Relaxed structures: Pmmn Ag3Sn(100) on Cmcm Pd3Te2(021)

4 cells of Ag3Sn(100) on 3 of Pd3Te2(021), with [012] along [100]; the film is strained by −1.9% and −3.0% in the plane and +3.2% along its normal. The learned potential PET-MAD placed the film on the substrate, for up to three pairs of terminations. DFT then relaxed up to 6 Å on each side of the interface, with the rest of the substrate held and the rest of the film rigid, and the same atoms of each slab alone.

The interface (60 Ag, 54 Pd, 20 Sn and 36 Te atoms), relaxed in r2SCAN+rVV10:
170
Lattice="-11.6248 0 0 -5.8124 -10.187 0 0 0 40.32" pbc="T T F"
Te -11.624 -4.984 7.19
Te -7.749 -4.984 7.19
Te -3.874 -4.984 7.19
Te -9.689 -1.392 8.049
Te -5.814 -1.392 8.049
Te -1.939 -1.392 8.049
Pd -13.562 -6.625 8.084
Pd -9.687 -6.625 8.084
Pd -5.812 -6.625 8.084
Pd -13.563 -9.766 8.46
Pd -9.688 -9.766 8.46
Pd -5.813 -9.766 8.46
Pd -13.564 -3.982 8.981
Pd -9.689 -3.982 8.981
Pd -5.814 -3.982 8.981
Te -15.499 -8.05 9.323
Te -11.624 -8.05 9.323
Te -7.749 -8.05 9.323
Pd -11.625 -1.788 10.091
Pd -7.75 -1.788 10.091
Pd -3.875 -1.788 10.091
Te -11.625 -4.337 10.836
Te -7.75 -4.337 10.836
Te -3.875 -4.337 10.836
Pd -13.562 -6.217 10.867
Pd -9.687 -6.217 10.867
Pd -5.812 -6.217 10.867
Pd -13.564 -9.25 11.175
Pd -9.689 -9.25 11.175
Pd -5.814 -9.25 11.175
Te -9.684 -0.884 11.988
Te -5.809 -0.884 11.988
Te -1.934 -0.884 11.988
Pd -11.625 -2.657 12.923
Pd -7.75 -2.657 12.923
Pd -3.875 -2.657 12.923
Te -13.562 -7.557 13.165
Te -9.687 -7.557 13.165
Te -5.812 -7.557 13.165
Pd -11.625 -5.667 13.207
Pd -7.75 -5.667 13.207
Pd -3.875 -5.667 13.207
Pd -13.562 -10.152 13.971
Pd -9.687 -10.152 13.971
Pd -5.812 -10.152 13.971
Te -13.562 -3.952 14.494
Te -9.687 -3.952 14.494
Te -5.812 -3.952 14.494
Pd -15.5 -7.939 15.017
Pd -11.625 -7.939 15.017
Pd -7.75 -7.939 15.017
Pd -11.625 -2.238 15.78
Pd -7.75 -2.238 15.78
Pd -3.875 -2.238 15.78
Te -9.687 -0.348 15.822
Te -5.812 -0.348 15.822
Te -1.937 -0.348 15.822
Pd -11.595 -5.205 16.084
Pd -7.762 -5.199 16.084
Pd -3.868 -5.229 16.087
Te -5.856 -7.035 16.942
Te -9.715 -7.057 16.953
Te -13.569 -7.035 16.952
Pd -15.519 -8.845 17.813
Pd -11.659 -8.907 17.893
Pd -7.718 -8.884 17.9
Pd -5.788 -1.724 18.113
Te -3.874 -3.564 18.187
Te -11.608 -3.506 18.236
Te -7.72 -3.539 18.24
Pd -9.641 -1.682 18.165
Pd -1.956 -1.741 18.157
Pd -11.723 -6.191 18.805
Pd -7.757 -6.183 18.809
Pd -3.984 -6.146 18.865
Te -17.348 -10.17 19.438
Te -9.644 -10.127 19.403
Te -13.657 -10.045 19.485
Pd -5.665 -3.827 20.22
Pd -2.563 -3.901 20.491
Te -9.75 -6 20.6
Pd -15.562 -8.422 20.65
Pd -11.268 -8.319 20.739
Te -5.975 -6.576 20.728
Te -13.608 -6.514 20.655
Pd -8.182 -8.337 20.779
Pd -5.851 -1.031 20.828
Pd -11.433 -3.552 20.947
Pd -9.649 -1.365 20.875
Pd -1.817 -1.218 20.874
Sn -7.486 -2.725 21.903
Ag -4.091 -2.443 22.45
Ag -17.163 -10.172 22.761
Ag -14.15 -10.157 22.921
Sn -8.474 -10.074 22.983
Ag -5.619 -4.789 22.988
Ag -9.866 -7.556 23.12
Ag -14.406 -4.974 23.119
Ag -11.331 -10.102 23.218
Sn -15.685 -7.632 23.24
Ag -12.756 -7.622 23.2
Sn -11.431 -5.004 23.196
Ag -8.466 -5.003 23.231
Ag -12.871 -2.527 23.171
Ag -6.997 -7.582 23.253
Ag -9.982 -2.509 23.291
Ag -5.568 -3.246 25.365
Ag -4.126 -5.845 25.516
Sn -2.722 -3.316 25.528
Sn -9.905 -0.756 25.514
Ag -7.016 -0.802 25.492
Ag -4.103 -0.813 25.523
Ag -1.17 -0.734 25.459
Ag -14.235 -8.423 25.571
Sn -11.368 -8.443 25.608
Ag -8.455 -8.424 25.57
Ag -5.564 -8.45 25.561
Ag -12.883 -5.861 25.573
Ag -9.915 -5.855 25.562
Sn -7.001 -5.834 25.578
Ag -11.372 -3.314 25.63
Ag -8.446 -3.304 25.571
Ag -17.173 -10.109 27.991
Ag -14.235 -10.085 27.992
Ag -11.366 -10.106 27.991
Sn -8.443 -10.094 27.99
Ag -12.813 -7.562 27.991
Ag -7.006 -7.559 27.991
Sn -15.708 -7.547 27.99
Ag -9.876 -7.538 27.992
Ag -14.272 -5.012 27.991
Sn -11.349 -5 27.99
Ag -8.454 -5.015 27.991
Ag -5.516 -4.991 27.992
Ag -9.912 -2.465 27.991
Sn -6.989 -2.454 27.99
Ag -4.095 -2.469 27.991
Ag -12.782 -2.445 27.992
Sn -11.37 -8.423 30.441
Sn -7.011 -5.876 30.441
Sn -2.652 -3.329 30.441
Sn -9.917 -0.783 30.441
Ag -14.281 -8.386 30.471
Ag -8.433 -8.443 30.476
Ag -5.528 -8.406 30.468
Ag -12.793 -5.859 30.468
Ag -4.074 -5.896 30.476
Ag -9.922 -5.839 30.471
Ag -11.339 -3.349 30.476
Ag -8.434 -3.312 30.468
Ag -5.562 -3.292 30.471
Ag -6.98 -0.802 30.476
Ag -4.075 -0.766 30.468
Ag -1.203 -0.745 30.471
Ag -17.163 -10.092 32.88
Ag -14.237 -10.083 32.913
Ag -11.343 -10.102 32.887
Ag -6.984 -7.555 32.887
Ag -12.804 -7.545 32.88
Ag -9.878 -7.536 32.913
Ag -14.249 -5.008 32.887
Ag -8.445 -4.998 32.88
Ag -5.519 -4.989 32.913
Ag -9.89 -2.462 32.887
Ag -4.085 -2.451 32.88
Ag -12.784 -2.442 32.913
Sn -8.423 -10.081 33.138
Sn -15.688 -7.535 33.138
Sn -11.329 -4.988 33.138
Sn -6.97 -2.441 33.138

The strained slab of Pmmn Ag3Sn(100) alone (60 Ag and 20 Sn atoms), relaxed in r2SCAN+rVV10:
80
Lattice="-11.6248 0 0 -5.8124 -10.187 0 0 0 24" pbc="T T F"
Sn -8.422 -10.064 6.967
Sn -15.687 -7.518 6.967
Sn -11.328 -4.971 6.967
Sn -6.968 -2.424 6.968
Ag -17.16 -10.065 7.129
Ag -14.237 -10.064 7.093
Ag -11.336 -10.082 7.126
Ag -12.801 -7.518 7.13
Ag -9.878 -7.516 7.093
Ag -6.978 -7.535 7.126
Ag -14.243 -4.989 7.126
Ag -8.441 -4.971 7.129
Ag -5.518 -4.97 7.093
Ag -12.783 -2.423 7.092
Ag -9.883 -2.442 7.126
Ag -4.082 -2.425 7.13
Ag -14.289 -8.374 9.534
Ag -8.446 -8.428 9.529
Ag -4.087 -5.881 9.529
Ag -9.93 -5.827 9.534
Ag -11.353 -3.334 9.529
Ag -5.57 -3.28 9.535
Ag -6.993 -0.787 9.53
Ag -1.211 -0.734 9.534
Sn -11.41 -8.428 9.577
Ag -5.542 -8.393 9.559
Sn -7.05 -5.881 9.577
Ag -12.807 -5.846 9.559
Ag -8.448 -3.299 9.56
Sn -2.691 -3.334 9.577
Sn -9.957 -0.787 9.577
Ag -4.088 -0.752 9.559
Ag -17.173 -10.093 12.001
Ag -14.236 -10.069 12.002
Ag -11.366 -10.09 12.001
Sn -8.444 -10.078 12
Sn -15.709 -7.531 12
Ag -12.814 -7.546 12.001
Ag -9.876 -7.522 12.002
Ag -7.007 -7.543 12.001
Ag -14.273 -4.996 12.001
Sn -11.35 -4.984 12
Ag -8.455 -4.999 12.001
Ag -5.517 -4.975 12.002
Ag -4.096 -2.453 12.001
Ag -12.783 -2.429 12.002
Ag -9.913 -2.45 12.001
Sn -6.99 -2.438 12
Ag -14.282 -8.37 14.481
Sn -11.371 -8.407 14.451
Ag -8.434 -8.427 14.486
Ag -5.529 -8.39 14.479
Sn -7.012 -5.86 14.451
Ag -4.075 -5.88 14.486
Ag -12.794 -5.843 14.479
Ag -9.923 -5.823 14.481
Ag -11.34 -3.333 14.486
Ag -8.435 -3.296 14.479
Ag -5.563 -3.276 14.481
Sn -2.653 -3.314 14.451
Sn -9.918 -0.767 14.451
Ag -6.981 -0.787 14.486
Ag -4.075 -0.75 14.479
Ag -1.204 -0.73 14.481
Ag -17.164 -10.076 16.891
Ag -14.238 -10.067 16.924
Ag -11.344 -10.086 16.898
Ag -12.805 -7.529 16.891
Ag -9.879 -7.52 16.924
Ag -6.985 -7.539 16.898
Ag -14.25 -4.992 16.898
Ag -8.445 -4.982 16.891
Ag -5.519 -4.973 16.924
Ag -12.785 -2.426 16.924
Ag -9.891 -2.446 16.898
Ag -4.086 -2.436 16.891
Sn -8.424 -10.066 17.148
Sn -15.689 -7.519 17.148
Sn -11.33 -4.972 17.148
Sn -6.971 -2.425 17.148

The interface (60 Ag, 54 Pd, 20 Sn and 36 Te atoms), relaxed in r2SCAN+rVV10:
170
Lattice="-11.6248 0 0 -5.8124 -10.187 0 0 0 40.32" pbc="T T F"
Pd -9.684 -3.325 6.966
Pd -5.809 -3.325 6.966
Pd -1.934 -3.325 6.966
Te -11.623 -5.017 7.527
Te -7.748 -5.017 7.527
Te -3.873 -5.017 7.527
Pd -13.562 -6.638 8.627
Pd -9.687 -6.638 8.627
Pd -5.812 -6.638 8.627
Te -9.691 -1.315 8.614
Te -5.816 -1.315 8.614
Te -1.941 -1.315 8.614
Pd -13.566 -9.685 8.981
Pd -9.691 -9.685 8.981
Pd -5.816 -9.685 8.981
Pd -13.568 -4.019 9.598
Pd -9.693 -4.019 9.598
Pd -5.818 -4.019 9.598
Te -15.5 -8.006 9.925
Te -11.625 -8.006 9.925
Te -7.75 -8.006 9.925
Pd -11.624 -1.753 10.63
Pd -7.749 -1.753 10.63
Pd -3.875 -1.753 10.63
Pd -13.566 -6.227 11.423
Pd -9.691 -6.227 11.423
Pd -5.816 -6.227 11.423
Te -11.629 -4.321 11.384
Te -7.754 -4.321 11.384
Te -3.879 -4.321 11.384
Pd -13.565 -9.228 11.71
Pd -9.69 -9.228 11.71
Pd -5.815 -9.228 11.71
Te -9.687 -0.835 12.556
Te -5.812 -0.835 12.556
Te -1.938 -0.835 12.556
Pd -11.625 -2.657 13.467
Pd -7.75 -2.657 13.467
Pd -3.875 -2.657 13.467
Te -13.562 -7.557 13.71
Te -9.687 -7.557 13.71
Te -5.812 -7.557 13.71
Pd -11.625 -5.667 13.752
Pd -7.75 -5.667 13.752
Pd -3.875 -5.667 13.752
Pd -13.562 -10.152 14.515
Pd -9.687 -10.152 14.515
Pd -5.812 -10.152 14.515
Te -13.562 -3.952 15.038
Te -9.687 -3.952 15.038
Te -5.812 -3.952 15.038
Pd -15.5 -7.939 15.561
Pd -11.625 -7.939 15.561
Pd -7.75 -7.939 15.561
Pd -11.62 -2.25 16.341
Pd -7.741 -2.23 16.287
Pd -3.872 -2.22 16.291
Te -9.692 -0.377 16.364
Te -5.808 -0.359 16.368
Te -1.923 -0.381 16.373
Pd -11.627 -5.161 16.604
Pd -7.774 -5.184 16.599
Pd -3.853 -5.171 16.584
Te -13.544 -7.072 17.436
Te -5.821 -7.044 17.426
Te -9.699 -7.076 17.456
Pd -15.548 -8.884 18.407
Pd -7.712 -8.907 18.421
Pd -11.635 -8.915 18.457
Te -7.85 -3.453 18.733
Te -3.923 -3.424 18.732
Pd -9.79 -1.553 18.81
Pd -5.902 -1.59 18.792
Te -11.705 -3.453 18.861
Pd -1.981 -1.558 18.893
Pd -11.614 -6.174 19.231
Pd -7.724 -6.135 19.244
Pd -3.921 -6.087 19.217
Te -13.609 -10.024 20.081
Te -9.68 -10.048 20.127
Te -5.831 -10.025 20.112
Pd -5.912 -3.741 20.549
Pd -9.736 -3.484 20.796
Pd -2.264 -3.491 20.943
Te -13.576 -6.17 21
Pd -15.443 -8.226 21.12
Pd -7.81 -8.244 21.149
Te -5.801 -6.338 21.086
Te -9.719 -6.207 21.064
Pd -11.684 -8.262 21.201
Ag -4.491 -1.961 22.145
Ag -7.574 -2.136 22.207
Sn -10.485 -1.979 22.904
Ag -6.046 -9.607 23.095
Ag -11.979 -4.464 23.137
Sn -11.923 -10.028 23.231
Ag -14.808 -9.849 23.316
Ag -9.062 -9.682 23.263
Ag -9.015 -4.478 23.345
Ag -6.182 -4.374 23.338
Sn -3.33 -4.298 23.313
Ag -1.737 -1.903 23.252
Ag -13.367 -7.379 23.467
Ag -10.575 -7.202 23.56
Sn -7.575 -7.122 23.581
Ag -4.569 -7.098 23.58
Ag -13.402 -5.386 25.658
Ag -11.931 -2.887 25.666
Ag -9.041 -2.814 25.673
Sn -6.133 -2.818 25.731
Ag -10.501 -0.364 25.688
Ag -7.597 -0.366 25.725
Ag -4.644 -0.325 25.691
Sn -1.758 -0.326 25.711
Ag -11.945 -8.033 25.849
Ag -6.101 -7.966 25.839
Sn -10.542 -5.4 25.771
Ag -4.684 -5.362 25.798
Ag -7.563 -5.338 25.776
Ag -3.181 -2.828 25.81
Sn -14.846 -8.029 25.851
Ag -9.077 -7.993 25.859
Ag -14.845 -9.659 28.212
Ag -9.027 -9.662 28.212
Sn -11.922 -9.647 28.211
Ag -6.089 -9.638 28.213
Ag -13.355 -7.092 28.213
Ag -10.486 -7.113 28.212
Sn -7.563 -7.101 28.211
Ag -4.668 -7.116 28.212
Ag -11.933 -4.569 28.212
Ag -6.126 -4.566 28.212
Sn -3.203 -4.554 28.211
Ag -8.995 -4.545 28.213
Sn -10.469 -2.007 28.211
Ag -7.574 -2.022 28.212
Ag -4.636 -1.998 28.213
Ag -1.767 -2.019 28.212
Sn -14.85 -7.977 30.662
Ag -11.912 -7.996 30.697
Ag -9.007 -7.959 30.689
Ag -6.136 -7.939 30.692
Ag -13.401 -5.393 30.692
Sn -10.491 -5.43 30.662
Ag -7.553 -5.449 30.697
Ag -4.648 -5.413 30.689
Ag -11.913 -2.866 30.689
Sn -6.131 -2.883 30.662
Ag -3.194 -2.903 30.697
Ag -9.042 -2.846 30.692
Ag -10.459 -0.356 30.697
Ag -7.554 -0.319 30.689
Ag -4.682 -0.299 30.692
Sn -1.772 -0.336 30.662
Ag -14.822 -9.656 33.108
Ag -9.018 -9.645 33.102
Ag -6.092 -9.636 33.134
Ag -13.357 -7.09 33.134
Ag -10.463 -7.109 33.108
Ag -4.658 -7.099 33.102
Ag -11.924 -4.552 33.102
Ag -6.104 -4.562 33.108
Ag -8.998 -4.543 33.134
Ag -7.565 -2.005 33.102
Ag -4.639 -1.996 33.134
Ag -1.745 -2.015 33.108
Sn -11.902 -9.635 33.359
Sn -7.543 -7.088 33.359
Sn -3.184 -4.542 33.359
Sn -10.449 -1.995 33.359

The interface (60 Ag, 54 Pd, 20 Sn and 36 Te atoms), relaxed in r2SCAN+rVV10:
170
Lattice="-11.6248 0 0 -5.8124 -10.187 0 0 0 40.32" pbc="T T F"
Te -11.633 -5.382 7.254
Te -7.759 -5.382 7.254
Te -3.884 -5.382 7.254
Pd -9.699 -0.324 7.505
Pd -5.824 -0.324 7.505
Pd -1.949 -0.324 7.505
Pd -13.571 -3.55 7.669
Pd -9.696 -3.55 7.669
Pd -5.821 -3.55 7.669
Pd -15.5 -7.797 8.43
Pd -11.625 -7.797 8.43
Pd -7.75 -7.797 8.43
Te -11.635 -1.79 8.495
Te -7.76 -1.79 8.495
Te -3.885 -1.79 8.495
Pd -13.563 -5.716 9.371
Pd -9.688 -5.716 9.371
Pd -5.813 -5.716 9.371
Te -13.562 -8.31 10.068
Te -9.687 -8.31 10.068
Te -5.812 -8.31 10.068
Pd -15.497 -10.143 10.172
Pd -11.622 -10.143 10.172
Pd -7.747 -10.143 10.172
Pd -9.69 -2.958 10.363
Pd -5.814 -2.958 10.363
Pd -1.94 -2.958 10.363
Te -11.621 -4.803 11.21
Te -7.746 -4.803 11.21
Te -3.871 -4.803 11.21
Pd -13.562 -6.609 12.164
Pd -9.687 -6.609 12.164
Pd -5.812 -6.609 12.164
Pd -13.562 -9.619 12.449
Pd -9.687 -9.619 12.449
Pd -5.812 -9.619 12.449
Te -9.687 -1.322 12.407
Te -5.812 -1.322 12.407
Te -1.938 -1.322 12.407
Pd -13.562 -3.918 13.213
Pd -9.687 -3.918 13.213
Pd -5.812 -3.918 13.213
Te -15.5 -7.905 13.735
Te -11.625 -7.905 13.735
Te -7.75 -7.905 13.735
Pd -11.625 -1.705 14.258
Pd -7.75 -1.705 14.258
Pd -3.875 -1.705 14.258
Pd -13.562 -6.19 15.022
Pd -9.687 -6.19 15.022
Pd -5.812 -6.19 15.022
Te -11.625 -4.301 15.064
Te -7.75 -4.301 15.064
Te -3.875 -4.301 15.064
Pd -13.562 -9.201 15.306
Pd -9.687 -9.201 15.306
Pd -5.812 -9.201 15.306
Te -9.695 -0.842 16.209
Te -1.959 -0.84 16.244
Te -5.8 -0.84 16.255
Pd -11.62 -2.637 17.109
Pd -7.783 -2.623 17.14
Pd -3.853 -2.648 17.184
Te -13.565 -7.498 17.302
Te -9.718 -7.515 17.328
Te -5.837 -7.516 17.306
Pd -3.91 -5.574 17.468
Pd -11.642 -5.532 17.533
Pd -7.767 -5.538 17.49
Pd -13.579 -10.135 18.149
Pd -9.682 -10.171 18.191
Pd -17.394 -10.134 18.15
Te -9.658 -3.848 18.839
Te -5.808 -3.815 18.782
Te -13.562 -3.824 18.857
Pd -15.502 -7.917 19.103
Pd -7.756 -7.839 19.122
Pd -11.682 -7.803 19.171
Pd -11.637 -2.157 19.949
Pd -7.679 -2.155 20.077
Te -9.668 -0.294 20.064
Te -5.865 -0.185 20.077
Te -1.897 -0.233 20.078
Pd -3.928 -2.09 20.194
Pd -3.905 -5.09 20.357
Pd -11.494 -5.082 20.542
Pd -7.803 -5.137 20.487
Te -5.782 -7.03 20.795
Te -13.639 -6.914 20.836
Te -9.705 -7.155 20.895
Ag -5.741 -3.365 22.032
Sn -11.529 -3.182 22.521
Ag -2.843 -3.317 22.59
Ag -8.585 -3.198 22.599
Sn -4.232 -0.878 22.876
Ag -10.034 -0.763 22.866
Ag -7.129 -0.794 22.856
Ag -1.333 -0.728 22.89
Ag -11.487 -8.425 23.102
Ag -4.238 -5.723 23.144
Sn -14.424 -8.503 23.174
Ag -8.586 -8.467 23.155
Ag -5.702 -8.428 23.179
Ag -12.868 -5.652 23.197
Sn -7.181 -5.656 23.159
Ag -10.066 -5.584 23.178
Ag -12.975 -2.473 25.224
Ag -10.03 -2.499 25.188
Sn -7.093 -2.482 25.316
Ag -8.577 -10.159 25.439
Ag -11.488 -10.129 25.425
Ag -4.211 -2.47 25.401
Sn -17.304 -10.144 25.453
Ag -12.936 -7.566 25.465
Ag -7.126 -7.551 25.494
Ag -15.852 -7.524 25.509
Sn -10.055 -7.523 25.538
Ag -5.666 -4.989 25.499
Sn -14.4 -4.947 25.507
Ag -11.477 -4.942 25.547
Ag -8.617 -4.939 25.537
Ag -8.549 -0.016 25.514
Sn -14.39 -8.399 27.902
Ag -11.495 -8.384 27.903
Ag -8.557 -8.408 27.903
Ag -5.688 -8.387 27.902
Ag -12.916 -5.861 27.903
Sn -7.124 -5.852 27.902
Ag -10.047 -5.84 27.902
Ag -4.229 -5.837 27.903
Sn -11.483 -3.305 27.902
Ag -8.589 -3.29 27.903
Ag -5.651 -3.314 27.903
Ag -2.781 -3.293 27.902
Ag -10.01 -0.767 27.903
Sn -4.218 -0.759 27.902
Ag -7.141 -0.747 27.902
Ag -1.323 -0.743 27.903
Sn -17.317 -10.07 30.353
Ag -11.475 -10.087 30.38
Ag -8.603 -10.107 30.383
Ag -14.38 -10.05 30.388
Ag -12.963 -7.56 30.383
Ag -15.834 -7.54 30.38
Sn -10.052 -7.523 30.353
Ag -7.115 -7.503 30.388
Sn -14.411 -4.976 30.353
Ag -11.474 -4.956 30.388
Ag -8.569 -4.993 30.38
Ag -5.697 -5.013 30.383
Ag -10.056 -2.467 30.383
Ag -12.928 -2.446 30.38
Sn -7.146 -2.429 30.353
Ag -4.208 -2.41 30.388
Ag -11.485 -8.401 32.792
Ag -8.559 -8.41 32.825
Ag -5.665 -8.39 32.799
Ag -12.919 -5.863 32.825
Ag -4.22 -5.854 32.792
Ag -10.025 -5.844 32.799
Ag -8.579 -3.307 32.792
Ag -5.653 -3.316 32.825
Ag -2.759 -3.297 32.799
Ag -10.012 -0.77 32.825
Ag -7.119 -0.75 32.799
Ag -1.314 -0.76 32.792
Sn -14.37 -8.411 33.05
Sn -7.104 -5.864 33.05
Sn -11.464 -3.318 33.05
Sn -4.198 -0.771 33.05
